Relaxed surfaces of LaNiSbO6 (P312)

Miller indices refer to the conventional cell with roughly a = 5.1 Å, c = 5.2 Å. A slab's termination, or an adsorbate's site, needn't be the most stable one. Unless it was free, the lattice is the bulk crystal's, which may come from another functional.

A (2-1-12) slab (6 La, 6 Ni, 36 O and 6 Sb atoms), relaxed in r2SCAN+rVV10:
54
Lattice="7.2699 0 0 0 8.752 0 0 0 25.9346" pbc="T T F"
O 2.038 7.21 7.638
O 5.882 7.536 7.812
O 2.319 2.944 8.065
O 2.071 1.645 8.437
Sb 0.353 7.24 8.441
La 3.91 8.545 8.653
Ni 0.361 1.553 8.875
O 5.724 1.527 8.958
O 4.974 4.438 9.135
O 0.148 5.753 9.596
O 0.7 8.648 9.676
O 0.279 2.911 10.114
La 2.191 4.406 10.121
Ni 5.504 5.827 10.187
O 3.72 6.426 10.244
Sb 5.585 2.979 10.303
O 3.602 0.248 10.913
O 3.69 2.787 10.903
O 5.786 7.217 11.419
O 5.896 4.518 11.503
O 5.71 1.722 11.858
Sb 3.904 7.397 12.021
La 0.193 0.048 12.128
Ni 3.9 1.525 12.223
O 1.966 7.116 12.316
O 2.067 1.542 12.634
O 1.756 4.432 12.573
O 3.939 5.918 13.301
O 4.249 0.056 13.361
O 4.039 2.74 13.619
Ni 2.105 5.901 13.712
La 5.813 4.424 13.806
Sb 2.101 3.021 13.914
O 0.295 6.098 14.076
O 0.109 0.142 14.432
O 0.219 2.841 14.516
O 2.404 4.624 15.022
O 2.315 7.163 15.031
Sb 0.421 7.355 15.632
Ni 0.501 1.451 15.748
O 2.285 2.05 15.69
La 3.815 0.03 15.814
O 5.727 7.287 15.82
O 5.857 1.377 16.339
O 5.305 4.272 16.258
O 1.031 0.062 16.8
O 0.281 5.903 16.977
Ni 5.645 5.929 17.06
La 2.095 4.169 17.282
Sb 5.653 2.864 17.493
O 3.934 6.021 17.498
O 3.686 7.32 17.87
O 0.123 3.16 18.123
O 3.967 2.834 18.297

A (2-1-12) slab (6 La, 6 Ni, 36 O and 6 Sb atoms), relaxed in r2SCAN+rVV10:
54
Lattice="7.2699 0 0 0 8.752 0 0 0 25.9346" pbc="T T F"
O 2.002 7.265 7.595
O 5.848 7.563 7.738
O 2.703 2.65 8.372
Sb 0.31 7.259 8.388
La 3.892 8.551 8.646
O 2.052 1.507 8.73
O 5.744 1.401 9.142
O 4.815 4.464 9.119
Ni 0.344 1.471 9.181
O 0.086 5.748 9.501
O 0.165 3.172 9.661
O 0.651 8.51 9.768
La 2.154 4.446 10.132
Ni 5.46 5.851 10.133
Sb 5.539 3.025 10.25
O 3.692 6.464 10.228
O 3.648 0.284 10.933
O 3.684 2.842 10.976
O 5.921 4.556 11.428
O 5.771 7.204 11.395
O 5.777 1.856 11.889
Sb 3.899 7.414 12.017
Ni 3.939 1.557 12.247
La 0.132 8.741 12.209
O 1.96 7.131 12.283
O 1.672 4.43 12.573
O 2.086 1.532 12.658
O 3.92 5.908 13.276
O 4.333 0.054 13.361
O 4.045 2.755 13.652
La 5.873 4.365 13.725
Ni 2.067 5.933 13.687
Sb 2.107 3.038 13.918
O 0.228 6.232 14.045
O 0.084 0.18 14.507
O 0.234 2.828 14.539
O 2.358 4.66 15.002
O 2.321 7.218 14.959
O 2.314 2.088 15.707
Sb 0.467 7.401 15.685
La 3.851 0.07 15.802
Ni 0.545 1.475 15.802
O 5.354 4.134 16.167
O 5.84 7.548 16.274
O 5.919 1.372 16.434
O 1.19 0.088 16.815
O 0.261 5.777 16.792
Ni 5.661 5.847 16.754
O 3.953 5.883 17.205
La 2.113 4.175 17.289
Sb 5.696 2.883 17.547
O 3.303 7.026 17.563
O 0.158 3.187 18.196
O 4.003 2.889 18.34

A (11-20) slab (5 La, 5 Ni, 30 O and 5 Sb atoms), relaxed in r2SCAN+rVV10 with the first 21 atoms held:
45
Lattice="5.2268 0 0 0 8.752 0 0 0 29.5195" pbc="T T F"
La 0 0 12.233
Sb 2.613 2.917 12.233
Ni 2.613 5.835 12.233
O 3.693 4.447 12.873
O 3.693 7.082 13.115
O 3.693 1.598 13.238
O 1.534 5.974 13.755
O 1.534 2.706 13.878
O 1.534 0.071 14.12
Ni 2.613 1.459 14.76
La 0 4.376 14.76
Sb 2.613 7.293 14.76
O 3.693 0.071 15.399
O 3.693 2.706 15.641
O 3.693 5.974 15.765
O 1.534 1.598 16.281
O 1.534 7.082 16.405
O 1.534 4.447 16.647
La 0 0 17.286
Sb 2.613 2.917 17.286
Ni 2.613 5.835 17.286
O 3.732 2.584 8.182
O 1.256 6.107 8.648
O 2.806 3.451 8.82
Ni 2.841 1.731 9.559
O 3.43 8.694 9.565
La 5.204 4.128 9.722
Sb 2.466 7.067 9.677
O 3.775 5.937 10.499
O 1.597 1.693 11.013
O 4.1 2.539 10.961
O 1.55 7.212 11.358
O 1.582 4.454 11.494
O 3.645 4.454 18.025
O 3.677 7.212 18.161
O 3.63 1.693 18.507
O 1.127 2.539 18.558
O 1.452 5.937 19.021
La 0.023 4.128 19.798
Sb 2.761 7.067 19.843
Ni 2.386 1.731 19.96
O 1.796 8.694 19.954
O 2.421 3.451 20.699
O 3.971 6.107 20.872
O 1.495 2.584 21.337

A (2-1-12) slab (9 La, 9 Ni, 54 O and 9 Sb atoms), relaxed in r2SCAN+rVV10 with the first 29 atoms held:
81
Lattice="7.2699 0 0 0 8.752 0 0 0 31.384" pbc="T T F"
O 1.793 4.447 12.665
O 4.212 0.071 13.269
O 4.044 2.706 13.443
O 3.958 5.974 13.532
Sb 2.125 2.917 13.876
La 5.76 4.376 13.876
Ni 2.125 5.835 13.876
O 0.291 5.974 14.219
O 0.205 2.706 14.308
O 0.037 0.071 14.482
O 2.456 4.447 15.086
O 2.202 1.598 15.348
O 2.288 7.082 15.26
La 4.004 0 15.692
Ni 0.369 1.459 15.692
Sb 0.369 7.293 15.692
O 5.805 1.598 16.035
O 5.719 7.082 16.124
O 5.551 4.447 16.298
O 0.7 0.071 16.902
O 0.532 2.706 17.076
O 0.446 5.974 17.165
Sb 5.883 2.917 17.508
La 2.248 4.376 17.508
Ni 5.883 5.835 17.508
O 3.963 2.706 17.941
O 4.049 5.974 17.852
O 3.795 0.071 18.115
O 6.214 4.447 18.719
O 2.001 7.044 7.674
O 5.831 7.414 7.757
O 2.625 2.629 8.226
Sb 0.288 7.121 8.42
O 2.034 1.453 8.579
La 3.883 8.461 8.619
Ni 0.32 1.416 9.024
O 5.715 1.372 8.992
O 4.879 4.45 9.116
O 0.167 3.097 9.623
O 0.076 5.711 9.664
O 0.617 8.476 9.698
La 2.138 4.334 10.136
Sb 5.55 2.952 10.192
Ni 5.465 5.768 10.24
O 3.672 6.295 10.363
O 3.669 2.703 10.776
O 3.569 0.119 10.862
O 5.867 4.397 11.504
O 5.754 7.103 11.532
O 5.723 1.654 11.725
Ni 3.882 1.474 12.085
Sb 3.857 7.322 12.073
La 0.168 8.749 12.12
O 2.029 1.575 12.421
O 1.946 7.095 12.502
O 6.061 7.095 18.882
O 5.978 1.575 18.963
Ni 4.125 1.474 19.299
Sb 4.15 7.322 19.311
La 0.569 8.749 19.264
O 2.284 1.654 19.659
O 2.14 4.397 19.88
O 2.253 7.103 19.851
O 4.438 0.119 20.522
O 4.338 2.703 20.608
O 4.335 6.295 21.021
Ni 2.542 5.768 21.144
Sb 2.458 2.952 21.192
La 5.869 4.334 21.248
O 0.662 5.711 21.72
O 0.12 8.476 21.686
O 0.57 3.097 21.761
O 3.128 4.45 22.268
Ni 0.417 1.416 22.36
O 2.293 1.372 22.392
O 5.974 1.453 22.805
La 4.125 8.461 22.765
Sb 0.449 7.121 22.964
O 5.382 2.629 23.158
O 2.176 7.414 23.627
O 6.006 7.044 23.71
